Relaxed structures: CsLiCoF4

In CsLiCoF4, every Co atom was replaced by Zn or Cd. Each began in the structure of CsLiCoF4, and the atoms and the lattice relaxed within its symmetry.

CsLiCoF4 (P4/mmm), spin-polarized, unstable to distortion according to a learned potential, relaxed in r2SCAN+rVV10:
{"group": "P4/mmm", "cell": {"a": 4.013, "c": 6.803}, "sites": [["Co", "1a", 0, 0, 0], ["Cs", "1d", 0.5, 0.5, 0.5], ["F", "2f", 0, 0.5, 0], ["F", "2g", 0, 0, 0.2854], ["Li", "1c", 0.5, 0.5, 0]]}

CsLiZnF4 (P4/mmm), unstable to distortion according to a learned potential, relaxed in r2SCAN:
{"group": "P4/mmm", "cell": {"a": 4.037, "c": 6.933}, "sites": [["Cs", "1d", 0.5, 0.5, 0.5], ["F", "2f", 0, 0.5, 0], ["F", "2g", 0, 0, 0.2812], ["Li", "1c", 0.5, 0.5, 0], ["Zn", "1a", 0, 0, 0]]}

CsLiZnF4 (P4/mmm), unstable to distortion according to a learned potential, relaxed in PBE:
{"group": "P4/mmm", "cell": {"a": 4.112, "c": 7.139}, "sites": [["Cs", "1d", 0.5, 0.5, 0.5], ["F", "2f", 0, 0.5, 0], ["F", "2g", 0, 0, 0.2774], ["Li", "1c", 0.5, 0.5, 0], ["Zn", "1a", 0, 0, 0]]}

CsLiZnF4 (P4/mmm), unstable to distortion according to a learned potential, relaxed in r2SCAN+rVV10:
{"group": "P4/mmm", "cell": {"a": 4.018, "c": 6.833}, "sites": [["Cs", "1d", 0.5, 0.5, 0.5], ["F", "2f", 0, 0.5, 0], ["F", "2g", 0, 0, 0.2846], ["Li", "1c", 0.5, 0.5, 0], ["Zn", "1a", 0, 0, 0]]}

CsLiCdF4 (P4/mmm), unstable to distortion according to a learned potential, relaxed in r2SCAN:
{"group": "P4/mmm", "cell": {"a": 4.327, "c": 7.358}, "sites": [["Cd", "1a", 0, 0, 0], ["Cs", "1d", 0.5, 0.5, 0.5], ["F", "2f", 0, 0.5, 0], ["F", "2g", 0, 0, 0.294], ["Li", "1c", 0.5, 0.5, 0]]}

CsLiCdF4 (P4/mmm), unstable to distortion according to a learned potential, relaxed in r2SCAN+rVV10:
{"group": "P4/mmm", "cell": {"a": 4.306, "c": 7.243}, "sites": [["Cd", "1a", 0, 0, 0], ["Cs", "1d", 0.5, 0.5, 0.5], ["F", "2f", 0, 0.5, 0], ["F", "2g", 0, 0, 0.2978], ["Li", "1c", 0.5, 0.5, 0]]}

CsLiCdF4 (P4/mmm), held on the lattice of CsLiCoF4, relaxed in r2SCAN:
{"group": "P4/mmm", "cell": {"a": 4.032, "c": 6.908}, "sites": [["Cd", "1a", 0, 0, 0], ["Cs", "1d", 0.5, 0.5, 0.5], ["F", "2f", 0, 0.5, 0], ["F", "2g", 0, 0, 0.3111], ["Li", "1c", 0.5, 0.5, 0]]}

CsLiCdF4 (P4/mmm), held on the lattice of CsLiCoF4, relaxed in PBE:
{"group": "P4/mmm", "cell": {"a": 4.093, "c": 7.098}, "sites": [["Cd", "1a", 0, 0, 0], ["Cs", "1d", 0.5, 0.5, 0.5], ["F", "2f", 0, 0.5, 0], ["F", "2g", 0, 0, 0.3076], ["Li", "1c", 0.5, 0.5, 0]]}

CsLiCdF4 (P4/mmm), held on the lattice of CsLiCoF4, relaxed in r2SCAN+rVV10:
{"group": "P4/mmm", "cell": {"a": 4.013, "c": 6.803}, "sites": [["Cd", "1a", 0, 0, 0], ["Cs", "1d", 0.5, 0.5, 0.5], ["F", "2f", 0, 0.5, 0], ["F", "2g", 0, 0, 0.314], ["Li", "1c", 0.5, 0.5, 0]]}
